Relaxed crystal structures

K6Na3Al3H4F14 (Immm), relaxed in r2SCAN:
{"group": "Immm", "cell": {"a": 5.751, "b": 17.255, "c": 7.976}, "sites": [["K", "4j", 0.5, 0, 0.2536], ["K", "8l", 0, 0.1658, 0.2518], ["Na", "2c", 0.5, 0.5, 0], ["Na", "4h", 0, 0.3338, 0.5], ["Al", "2a", 0, 0, 0], ["Al", "4g", 0, 0.3327, 0], ["H", "8l", 0, 0.333, 0.2157], ["F", "4i", 0, 0, 0.2254], ["F", "8n", 0.224, 0.0745, 0], ["F", "8n", 0.2258, 0.2574, 0], ["F", "8n", 0.2255, 0.408, 0]]}

Cs6K3Al3H4F14 (Immm), relaxed in r2SCAN:
{"group": "Immm", "cell": {"a": 6.263, "b": 18.791, "c": 8.876}, "sites": [["Cs", "4j", 0.5, 0, 0.2495], ["Cs", "8l", 0, 0.1654, 0.2496], ["K", "2c", 0.5, 0.5, 0], ["K", "4h", 0, 0.3317, 0.5], ["Al", "2a", 0, 0, 0], ["Al", "4g", 0, 0.3332, 0], ["F", "8l", 0, 0.3332, 0.2061], ["F", "4i", 0, 0, 0.2101], ["H", "8n", 0.1993, 0.0664, 0], ["F", "8n", 0.2058, 0.2645, 0], ["F", "8n", 0.2059, 0.4018, 0]]}

Cs6Rb3Al3H4F14 (Immm), relaxed in r2SCAN:
{"group": "Immm", "cell": {"a": 6.373, "b": 19.114, "c": 9.054}, "sites": [["Cs", "4j", 0.5, 0, 0.2511], ["Cs", "8l", 0, 0.1658, 0.2504], ["Rb", "2c", 0.5, 0.5, 0], ["Rb", "4h", 0, 0.3336, 0.5], ["Al", "2a", 0, 0, 0], ["Al", "4g", 0, 0.3329, 0], ["F", "8l", 0, 0.333, 0.2016], ["F", "4i", 0, 0, 0.2053], ["H", "8n", 0.1956, 0.0652, 0], ["F", "8n", 0.2019, 0.2655, 0], ["F", "8n", 0.2018, 0.4002, 0]]}

K9Al3H4F14 (P21/c), relaxed in r2SCAN:
{"group": "P2_1/n", "cell": {"a": 5.977, "b": 18.094, "c": 8.543, "beta": 89.32}, "sites": [["K", "2d", 0, 0, 0.5], ["K", "4e", 0.0009, 0.3346, 0.5026], ["K", "4e", 0.5092, 0.9881, 0.2546], ["K", "4e", 0.5049, 0.3222, 0.2527], ["K", "4e", 0.5064, 0.6539, 0.2461], ["Al", "2a", 0, 0, 0], ["Al", "4e", -0.0003, 0.3323, 0.0023], ["F", "4e", 0.0737, 0.0069, 0.2099], ["H", "4e", 0.7663, 0.0566, 0.035], ["H", "4e", 0.1645, 0.0786, 0.9594], ["F", "4e", 0.067, 0.3405, 0.2086], ["F", "4e", 0.7535, 0.3893, 0.0345], ["F", "4e", 0.1642, 0.4149, 0.9607], ["F", "4e", 0.0682, 0.6755, 0.204], ["F", "4e", 0.7537, 0.7244, 0.0302], ["F", "4e", 0.1646, 0.7501, 0.9561]]}

Rb6Al3H4F11 (P4/mmm), relaxed in r2SCAN:
{"group": "P4/mmm", "cell": {"a": 6.159, "c": 11.364}, "sites": [["Rb", "4i", 0, 0.5, 0.1691], ["Rb", "2e", 0, 0.5, 0.5], ["Al", "1a", 0, 0, 0], ["Al", "2g", 0, 0, 0.3342], ["H", "4j", 0.1985, 0.1985, 0], ["F", "2g", 0, 0, 0.1704], ["F", "1b", 0, 0, 0.5], ["F", "8r", 0.2056, 0.2056, 0.3347]]}

Rb6Al3H4F11 (P-42m), relaxed in r2SCAN:
{"group": "P-42m", "cell": {"a": 6.156, "c": 11.387}, "sites": [["Rb", "4m", 0, 0.5, 0.1651], ["Rb", "2f", 0.5, 0, 0.5], ["Al", "1a", 0, 0, 0], ["Al", "2g", 0, 0, 0.3329], ["H", "4n", 0.1946, 0.1946, 0.3322], ["F", "2g", 0, 0, 0.1643], ["F", "1c", 0, 0, 0.5], ["F", "4n", 0.2059, 0.2059, 0.0001], ["F", "4n", 0.2087, 0.2087, 0.6673]]}

Rb6Al3H4F11 (Pmmm), relaxed in r2SCAN:
{"group": "Pmmm", "cell": {"a": 12.303, "b": 6.17, "c": 11.372}, "sites": [["Rb", "2q", 0, 0, 0.163], ["Rb", "2s", 0.5, 0, 0.1681], ["Rb", "4x", 0.2551, 0.5, 0.165], ["Rb", "1c", 0, 0, 0.5], ["Rb", "1d", 0.5, 0, 0.5], ["Rb", "2l", 0.2606, 0.5, 0.5], ["Al", "2i", 0.2507, 0, 0], ["Al", "4w", 0.246, 0, 0.3329], ["H", "8A", 0.1491, 0.1983, 0.3324], ["F", "8A", 0.3512, 0.2048, 0.3327], ["F", "4y", 0.1479, 0.2056, 0], ["F", "4y", 0.3538, 0.2051, 0], ["F", "4w", 0.2503, 0, 0.1646], ["F", "2j", 0.2496, 0, 0.5]]}

Rb6Al3H4F11 (Pmmm), relaxed in r2SCAN:
{"group": "Pmmm", "cell": {"a": 18.455, "b": 6.171, "c": 3.789}, "sites": [["Rb", "1c", 0, 0, 0.5], ["Rb", "2l", 0.1732, 0.5, 0.5], ["Rb", "2j", 0.3324, 0, 0.5], ["Rb", "1h", 0.5, 0.5, 0.5], ["Al", "2i", 0.1638, 0, 0], ["Al", "1b", 0.5, 0, 0], ["H", "4y", 0.0992, 0.1986, 0], ["F", "4y", 0.234, 0.2048, 0], ["F", "4y", 0.4315, 0.2048, 0], ["F", "2j", 0.1664, 0, 0.5], ["F", "1d", 0.5, 0, 0.5]]}

Rb6Al3H4F11 (P-42m), relaxed in r2SCAN:
{"group": "P-42m", "cell": {"a": 6.083, "c": 12.913}, "sites": [["Rb", "4m", 0, 0.5, 0.2126], ["Rb", "2f", 0.5, 0, 0.5], ["Al", "1d", 0.5, 0.5, 0], ["Al", "2g", 0, 0, 0.3511], ["H", "4n", 0.3463, 0.3463, 0.0728], ["F", "2g", 0, 0, 0.2116], ["F", "1c", 0, 0, 0.5], ["F", "4n", 0.2094, 0.2094, 0.3549], ["F", "4n", 0.2097, 0.2097, 0.6457]]}

Rb6Al3H4F11 (Pmm2), relaxed in r2SCAN:
{"group": "Pmm2", "cell": {"a": 6.054, "b": 12.566, "c": 6.081}, "sites": [["Rb", "1a", 0, 0, 0], ["Rb", "1c", 0.5, 0, 0.4978], ["Rb", "2g", 0, 0.2949, 0.9868], ["Rb", "2h", 0.5, 0.2968, 0.4995], ["Al", "1b", 0, 0.5, 0.5456], ["Al", "2h", 0.5, 0.1532, 0.9986], ["H", "2f", 0.2192, 0.5, 0.6998], ["H", "2g", 0, 0.3924, 0.3986], ["F", "1c", 0.5, 0, 0.9982], ["F", "2h", 0.5, 0.2966, 0.9991], ["F", "4i", 0.2895, 0.1497, 0.2075], ["F", "4i", 0.2903, 0.1496, 0.788]]}
